Computed properties of NaLi3PtO4 (P1)

NaLi3PtO4 was derived from Li4IrO4 (I4/m; itself a constructed crystal) by replacing Ir by Pt, then replacing 25% of the Li by Na in an ordered pattern, then rearranging the Li and Pt atoms into a pattern of space group P1.

Method
We optimised the atoms and lattice with plane-wave r2SCAN in our DFT code. For comparison we relaxed it with the machine-learned potential MACE-MPA-0.

Computing times, on virtual CPUs of a shared AMD EPYC server
Method | k-points | One run
r2SCAN (our DFT code) | 9×8×7 | 4 min on 4 CPUs
r2SCAN (VASP) | 9×8×7 | not given
MS-PBEl (VASP) | 9×8×7 | not given
r2SCAN+rVV10 (our DFT code) | 9×8×7 | 3.5 min on 2 CPUs
HSE06 (our DFT code) | 9×8×7 | 3.3 min on 16 CPUs
MACE-MPA-0 | n/a | under 1 s on 1 CPU
One run is the wall time to compute the 18-atom cell from scratch, at fixed geometry with those k-points, plus any analysis of its bands, orbitals and charges, which differs between methods.

The cell's proportions changed by 59% as it relaxed. The k-mesh alone changes the proportions of a cell here by 1.2%, so axial ratios and single lattice constants are uncertain by about that much. A review of the runs doubts the band gap and formation energy from HSE06 (our DFT code), as a missing or small moment may come from starting with too little spin, or none.

Structure
Triclinic, P1 (No. 1), with a = 5.092 Å, b = 5.305 Å, c = 7.722 Å, α = 78.2°, β = 78.4°, γ = 81.9°
Na (0.497, 0.308, 0.937), (0.987, 0.786, 0.368)
Li (0.516, 0.768, 0.045), (0.522, 0.871, 0.684), (0.013, 0.297, 0.221), (0.413, 0.084, 0.348), (0.061, 0.018, 0.982), (0.473, 0.445, 0.508)
Pt (0.976, 0.210, 0.612), (0.013, 0.620, 0.791)
O (0.279, 0.710, 0.907), (0.712, 0.137, 0.466), (0.835, 0.443, 0.021), (0.201, 0.870, 0.576), (0.785, 0.984, 0.833), (0.190, 0.392, 0.395), (0.278, 0.020, 0.155), (0.751, 0.537, 0.650)

Properties
Property | r2SCAN | MACE-MPA-0
Formation energy (eV/atom) | −1.370 | −1.376
Volume per atom (Å³) | 11.06 | 11.92
Bulk modulus (GPa) | n/a | 39

It has no band gap in r2SCAN.

Stability
At 0 K, MACE-MPA-0 finds no imaginary vibration in a supercell of 72 atoms. In r2SCAN another ordering, of space group Cm, lies 78 meV/atom lower.